Relaxed structures: R-3m Sb(0001) on I41/amd ThSiO4(100)

6 cells of Sb(0001) on 2 of ThSiO4(100), with [10-10] along [010]; the film is strained by −2.5% and −5.0% in the plane and +5.3% along its normal. The learned potential PET-MAD placed the film on the substrate, for up to three pairs of terminations. DFT then relaxed up to 6 Å on each side of the interface, with the rest of the substrate held and the rest of the film rigid, and the same atoms of each slab alone.

The interface (O96Sb48Si24Th24), relaxed in r2SCAN+rVV10:
192
Lattice="0 7.1245 0 -12.6614 0 0 0 0 50.4" pbc="T T F"
O -7.477 3.557 7.199
O -1.147 3.557 7.199
O -6.775 7.122 7.196
O -0.444 7.122 7.196
O -9.014 1.237 8.297
O -2.684 1.237 8.297
O -11.563 2.316 8.294
O -5.233 2.316 8.294
Si -12.649 3.557 8.311
Si -6.319 3.557 8.311
O -11.565 4.799 8.291
O -5.234 4.799 8.291
O -9.013 5.877 8.293
O -2.683 5.877 8.293
Si -7.93 7.12 8.312
Si -1.599 7.12 8.312
Th -9.38 3.558 8.393
Th -3.05 3.558 8.393
Th -11.2 7.118 8.393
Th -4.869 7.118 8.393
O -7.302 3.561 9.667
O -0.971 3.561 9.667
O -6.94 7.122 9.664
O -0.61 7.122 9.664
O -10.009 3.563 10.648
O -3.679 3.563 10.648
O -10.567 7.12 10.648
O -4.236 7.12 10.648
O -8.467 1.256 11.917
O -2.136 1.256 11.917
O -12.108 2.298 11.917
O -5.777 2.298 11.917
Si -11.069 3.56 11.904
Th -7.896 3.557 11.92
Si -4.738 3.56 11.904
Th -1.565 3.557 11.92
O -12.109 4.82 11.92
O -5.778 4.82 11.92
O -8.466 5.859 11.918
O -2.135 5.859 11.918
Si -9.507 7.119 11.903
Th -6.349 7.122 11.918
Si -3.176 7.119 11.903
Th -0.019 7.122 11.918
O -10.54 0 13.169
O -4.21 0 13.169
O -10.035 3.562 13.169
O -3.704 3.562 13.169
O -6.869 0 14.21
O -0.539 0 14.21
O -7.375 3.562 14.21
O -1.044 3.562 14.21
Th -11.079 0 15.47
Si -7.913 0 15.47
Th -4.748 0 15.47
Si -1.583 0 15.47
O -8.957 1.261 15.47
O -2.627 1.261 15.47
O -11.617 2.302 15.47
O -5.287 2.302 15.47
Th -9.496 3.562 15.47
Si -6.331 3.562 15.47
Th -3.165 3.562 15.47
Si 0 3.562 15.47
O -11.617 4.823 15.47
O -5.287 4.823 15.47
O -8.957 5.864 15.47
O -2.627 5.864 15.47
O -6.869 0 16.731
O -0.539 0 16.731
O -7.375 3.562 16.731
O -1.044 3.562 16.731
O -10.54 0 17.772
O -4.21 0 17.772
O -10.035 3.562 17.772
O -3.704 3.562 17.772
Si -9.496 0 19.033
Th -6.331 0 19.033
Si -3.165 0 19.033
Th 0 0 19.033
O -8.452 1.261 19.033
O -2.121 1.261 19.033
O -12.123 2.302 19.033
O -5.792 2.302 19.033
Si -11.079 3.562 19.033
Th -7.913 3.562 19.033
Si -4.748 3.562 19.033
Th -1.583 3.562 19.033
O -12.123 4.823 19.033
O -5.792 4.823 19.033
O -8.452 5.864 19.033
O -2.121 5.864 19.033
O -10.54 0 20.293
O -4.21 0 20.293
O -10.035 3.562 20.293
O -3.704 3.562 20.293
O -6.869 0 21.334
O -0.539 0 21.334
O -7.375 3.562 21.334
O -1.044 3.562 21.334
O -8.941 1.258 22.601
O -2.613 1.257 22.602
O -11.632 2.297 22.595
O -5.302 2.3 22.603
Th -9.508 3.559 22.579
Si -6.345 3.562 22.609
Th -3.177 3.56 22.583
Si -0.015 3.557 22.61
O -11.634 4.819 22.604
O -5.301 4.821 22.6
O -8.944 5.862 22.599
O -2.61 5.861 22.6
Th -11.067 7.122 22.581
Si -7.898 7.121 22.609
Th -4.736 7.122 22.583
Si -1.568 7.122 22.609
O -1.073 3.548 23.869
O -7.403 3.566 23.869
O -6.841 7.118 23.869
O -0.511 7.121 23.87
O -10.489 0.007 24.849
O -10.086 3.542 24.845
O -3.754 3.56 24.855
O -4.158 7.098 24.854
O -5.853 2.294 26.148
Si -11.106 3.564 26.148
Th -8.021 3.564 26.143
O -12.185 4.802 26.146
O -8.403 5.875 26.138
Th -12.553 7.117 26.147
Si -9.469 0.001 26.153
O -8.393 1.243 26.192
O -2.072 1.22 26.157
O -12.169 2.31 26.177
Si -4.774 3.532 26.16
Th -1.69 3.532 26.152
O -5.839 4.785 26.192
O -2.064 5.854 26.191
Th -6.225 7.103 26.151
Si -3.14 7.096 26.16
O -10.574 0.006 27.326
O -3.668 3.486 27.334
O -10.001 3.609 27.319
O -4.249 7.084 27.331
Sb -9.312 1.82 29.664
Sb -5.234 1.844 29.655
Sb -0.938 1.903 29.675
Sb -11.568 5.388 29.668
Sb -2.978 5.407 29.65
Sb -7.262 5.463 29.672
Sb -11.481 0.685 31.197
Sb -3.066 0.696 31.18
Sb -9.39 4.244 31.186
Sb -5.143 4.26 31.184
Sb -7.266 0.702 31.351
Sb -0.945 4.265 31.351
Sb -11.489 3.095 33.662
Sb -7.269 3.09 33.654
Sb -3.049 3.093 33.666
Sb -9.38 6.657 33.664
Sb -5.159 6.655 33.664
Sb -0.939 6.653 33.655
Sb -9.379 1.934 35.233
Sb -5.159 1.934 35.233
Sb -0.938 1.934 35.233
Sb -11.489 5.496 35.233
Sb -7.269 5.496 35.233
Sb -3.048 5.496 35.233
Sb -11.49 0.729 37.615
Sb -7.269 0.729 37.615
Sb -3.049 0.729 37.615
Sb -9.379 4.292 37.615
Sb -5.159 4.292 37.615
Sb -0.939 4.292 37.615
Sb -11.489 3.131 39.191
Sb -7.269 3.131 39.191
Sb -3.048 3.131 39.191
Sb -9.379 6.693 39.191
Sb -5.158 6.693 39.191
Sb -0.938 6.693 39.191
Sb -9.381 1.983 41.64
Sb -5.161 1.983 41.64
Sb -0.94 1.983 41.64
Sb -11.492 5.545 41.64
Sb -7.271 5.545 41.64
Sb -3.05 5.545 41.64
Sb -11.492 0.819 43.22
Sb -7.271 0.819 43.22
Sb -3.051 0.819 43.22
Sb -9.382 4.381 43.22
Sb -5.161 4.381 43.22
Sb -0.941 4.381 43.22

The strained slab of R-3m Sb(0001) alone (Sb48), relaxed in r2SCAN+rVV10:
48
Lattice="0 7.1245 0 -12.6614 0 0 0 0 26.88" pbc="T T F"
Sb -9.382 1.826 6.64
Sb -5.162 1.827 6.64
Sb -0.943 1.824 6.64
Sb -11.493 5.389 6.641
Sb -7.273 5.386 6.641
Sb -3.051 5.389 6.64
Sb -11.492 0.663 8.223
Sb -7.271 0.661 8.223
Sb -3.052 0.661 8.224
Sb -9.383 4.222 8.223
Sb -5.161 4.224 8.223
Sb -0.942 4.222 8.223
Sb -11.494 3.072 10.679
Sb -7.273 3.072 10.678
Sb -3.052 3.073 10.679
Sb -9.383 6.635 10.678
Sb -5.162 6.636 10.679
Sb -0.942 6.636 10.678
Sb -9.384 1.911 12.253
Sb -5.163 1.911 12.253
Sb -0.943 1.911 12.253
Sb -11.494 5.473 12.253
Sb -7.274 5.473 12.253
Sb -3.053 5.473 12.253
Sb -11.495 0.707 14.635
Sb -7.274 0.707 14.635
Sb -3.054 0.707 14.635
Sb -9.384 4.269 14.635
Sb -5.164 4.269 14.635
Sb -0.943 4.269 14.635
Sb -11.494 3.108 16.212
Sb -7.273 3.108 16.212
Sb -3.053 3.108 16.212
Sb -9.383 6.67 16.212
Sb -5.163 6.67 16.212
Sb -0.943 6.67 16.212
Sb -9.386 1.96 18.66
Sb -5.166 1.96 18.66
Sb -0.945 1.96 18.66
Sb -11.496 5.522 18.66
Sb -7.276 5.522 18.66
Sb -3.055 5.522 18.66
Sb -11.497 0.796 20.24
Sb -7.276 0.796 20.24
Sb -3.056 0.796 20.24
Sb -9.387 4.358 20.24
Sb -5.166 4.358 20.24
Sb -0.946 4.358 20.24
